Relaxed surfaces of STe4 (P3221)

Miller indices refer to the conventional cell with roughly a = 4.4 Å, c = 28.1 Å. A slab's termination, or an adsorbate's site, needn't be the most stable one. Unless it was free, the lattice is the bulk crystal's, which may come from another functional.

A (10-10) slab (9 S and 36 Te atoms), relaxed in r2SCAN+rVV10:
45
Lattice="4.4385 0 0 0 28.134 0 0 0 24.1272" pbc="T T F"
Te 1.657 11.141 7.233
Te 1.719 17.078 7.205
Te 1.696 22.545 7.195
Te 1.652 5.705 7.273
S 1.844 0.064 7.403
Te 3.409 20.553 8.088
Te 3.393 3.688 8.237
S 3.03 9.386 8.158
Te 3.398 15.06 8.185
Te 3.387 26.466 8.164
S 1.794 18.81 8.898
Te 1.644 1.713 9.22
Te 1.554 7.665 9.206
Te 1.603 13.077 9.242
Te 1.666 24.515 9.229
Te 3.871 17.06 11.005
Te 3.865 22.456 11.047
Te 3.802 5.679 11.06
Te 3.772 11.101 11.059
S 3.996 28.127 11.346
Te 1.149 15.08 12.048
Te 1.184 20.475 12.024
Te 1.149 3.676 12.079
S 0.799 9.378 12.064
Te 1.184 26.415 12.103
S 3.996 18.763 12.781
Te 3.871 1.696 13.122
Te 3.772 7.655 13.068
Te 3.802 13.077 13.067
Te 3.865 24.434 13.081
Te 1.603 5.679 14.885
Te 1.554 11.091 14.921
Te 1.644 17.043 14.908
Te 1.666 22.375 14.898
S 1.794 28.08 15.229
Te 3.398 3.696 15.942
Te 3.393 15.068 15.89
S 3.03 9.37 15.969
Te 3.387 20.424 15.964
Te 3.409 26.337 16.039
S 1.844 18.692 16.724
Te 1.719 1.678 16.922
Te 1.657 7.615 16.894
Te 1.652 13.051 16.854
Te 1.696 24.345 16.932

A (11-20) slab (15 S and 60 Te atoms), relaxed in r2SCAN+rVV10 with the first 30 atoms held:
75
Lattice="7.6877 0 0 0 28.134 0 0 0 25.0245" pbc="T T F"
S 0 18.756 10.814
Te 0.062 1.712 11.237
Te 7.625 7.666 11.237
Te 7.648 13.064 11.177
Te 0.04 24.448 11.177
Te 4.83 15.07 11.618
Te 2.816 17.044 11.568
Te 4.871 20.468 11.568
Te 2.857 22.442 11.618
Te 4.87 3.686 11.687
Te 2.817 5.692 11.687
Te 2.754 11.09 11.676
Te 4.934 26.422 11.676
S 3.151 0 11.834
S 4.536 9.378 11.834
S 3.844 18.756 13.033
Te 3.804 13.064 13.396
Te 3.884 24.448 13.396
Te 3.906 1.712 13.456
Te 3.781 7.666 13.456
Te 0.986 15.07 13.837
Te 6.66 17.044 13.788
Te 1.027 20.468 13.788
Te 6.701 22.442 13.837
Te 1.026 3.686 13.906
Te 6.661 5.692 13.906
Te 6.598 11.09 13.896
Te 1.09 26.422 13.896
S 6.995 0 14.053
S 0.692 9.378 14.053
Te 2.96 17.001 7.216
Te 4.727 20.511 7.216
Te 4.803 3.693 7.332
Te 2.885 5.685 7.332
Te 2.889 11.066 7.295
Te 4.813 14.984 7.271
Te 2.875 22.528 7.271
Te 4.799 26.446 7.295
S 3.149 0.047 7.401
S 4.538 9.331 7.401
S 3.844 18.756 8.688
Te 3.903 1.738 9.074
Te 3.784 7.64 9.074
Te 3.812 12.997 9.095
Te 3.875 24.515 9.095
Te 6.714 17.034 9.333
Te 0.974 20.478 9.333
Te 6.681 11.088 9.422
Te 0.974 15.009 9.378
Te 6.714 22.503 9.378
Te 1.006 26.424 9.422
Te 0.997 3.674 9.484
Te 6.691 5.704 9.484
S 6.986 0.041 9.576
S 0.702 9.337 9.576
S 0 18.756 15.234
Te 0.033 1.704 15.621
Te 7.655 7.674 15.621
Te 7.665 13.059 15.554
Te 0.023 24.453 15.554
Te 4.78 15.096 16.044
Te 2.907 22.416 16.044
Te 4.865 3.685 16.118
Te 2.823 5.693 16.118
Te 2.813 11.106 16.133
Te 2.802 17.066 16.059
Te 4.886 20.446 16.059
Te 4.875 26.406 16.133
S 4.646 9.408 16.277
S 3.042 28.104 16.277
S 3.844 18.756 17.468
Te 3.741 13.126 17.739
Te 3.947 24.386 17.739
Te 3.784 1.72 17.765
Te 3.904 7.658 17.765

A (11-21) slab (15 S and 60 Te atoms), relaxed in r2SCAN+rVV10 with the first 30 atoms held:
75
Lattice="7.6877 0 0 3.8438 28.2214 0 0 0 26.0715" pbc="T T F"
Te 3.884 24.106 10.901
Te 8.715 20.108 10.979
Te 6.701 22.072 11.183
Te 7.75 1.261 11.386
Te 8.777 26.035 11.555
S 6.995 27.729 11.846
Te 7.625 7.197 11.854
Te 4.87 3.194 11.99
Te 2.817 5.194 12.148
Te 7.648 12.583 12.218
S 7.688 18.286 12.304
S 4.536 8.857 12.584
Te 2.754 10.576 12.561
Te 4.83 14.548 12.816
Te 2.816 16.52 12.922
Te 7.728 23.932 13.114
Te 4.871 19.933 13.191
Te 10.545 21.897 13.396
Te 3.906 1.087 13.598
Te 4.934 25.861 13.767
Te 3.781 7.023 14.066
S 10.839 27.555 14.059
Te 1.026 3.02 14.202
Te 6.661 5.019 14.36
Te 3.804 12.409 14.431
S 3.844 18.112 14.517
S 8.38 8.682 14.796
Te 6.598 10.401 14.774
Te 8.674 14.374 15.028
Te 6.66 16.346 15.134
Te 8.617 26.278 6.989
S 7.041 28.019 7.499
Te 4.878 3.479 7.655
Te 2.965 5.479 7.799
S 4.634 9.126 8.17
Te 2.99 10.87 8.161
Te 7.735 24.065 8.398
Te 4.931 14.783 8.484
Te 3.092 16.825 8.536
Te 4.896 20.366 8.962
Te 10.268 22.522 8.968
Te 3.987 1.385 9.239
Te 5.032 26.144 9.374
S 10.995 27.893 9.581
Te 3.832 7.304 9.686
Te 1.055 3.338 9.81
Te 6.737 5.359 9.944
Te 3.866 12.669 10.106
S 3.935 18.469 10.141
S 8.42 8.988 10.336
Te 6.713 10.745 10.306
Te 8.691 14.672 10.592
Te 6.716 16.665 10.693
Te 3.907 23.75 15.321
Te 8.609 19.778 15.426
Te 6.44 21.868 15.617
Te 7.736 0.912 15.761
Te 7.66 6.863 16.234
Te 8.654 25.717 16.157
S 6.873 27.42 16.335
Te 4.881 2.883 16.441
Te 2.826 4.852 16.569
Te 7.662 12.234 16.587
S 7.572 17.955 16.767
S 4.656 8.523 17.039
Te 2.819 10.201 17.005
Te 4.762 14.153 17.259
Te 2.737 16.04 17.432
Te 7.488 23.646 17.524
Te 10.02 20.932 17.562
Te 4.589 19.415 17.696
Te 3.756 0.841 17.956
Te 3.9 6.668 18.383
Te 3.756 12.059 18.79
S 3.812 17.564 19.024

A (10-11) slab (9 S and 36 Te atoms), relaxed in r2SCAN+rVV10:
45
Lattice="4.4385 0 0 2.2192 28.3954 0 0 0 25.7879" pbc="T T F"
S 4.161 28.203 6.97
Te 1.682 5.323 7.639
Te 5.746 26.376 7.581
Te 3.436 3.208 8.338
Te 1.67 10.69 8.322
Te 3.948 24.471 8.333
Te 1.676 1.118 9.004
S 3.042 8.827 9
Te 1.714 16.55 9.149
Te 1.569 6.991 9.824
Te 3.393 14.418 9.828
Te 6.038 22.007 9.792
Te 3.342 19.887 10.49
Te 1.596 12.301 10.599
S 6.182 27.443 10.955
S 1.767 18.029 11.08
Te 3.79 4.753 11.391
Te 3.331 25.664 11.541
Te 1.125 2.625 12.143
Te 3.772 10.087 12.119
Te 5.993 23.577 12.182
Te 3.851 15.958 12.841
Te 3.851 0.544 12.947
S 0.8 8.251 12.894
Te 1.125 13.877 13.645
Te 3.774 21.32 13.606
Te 3.772 6.415 13.669
Te 5.55 19.234 14.247
Te 3.79 11.749 14.396
S 3.987 26.868 14.708
S 3.962 17.454 14.833
Te 1.596 4.201 15.189
Te 5.561 25.01 15.298
Te 3.393 2.084 15.96
Te 1.569 9.511 15.964
Te 3.819 22.89 15.996
Te 3.933 28.347 16.639
S 3.042 7.675 16.788
Te 1.676 15.384 16.784
Te 1.67 5.812 17.466
Te 3.436 13.294 17.45
Te 1.729 20.426 17.455
Te 1.682 11.179 18.148
Te 3.527 18.521 18.207
S 1.942 16.694 18.818
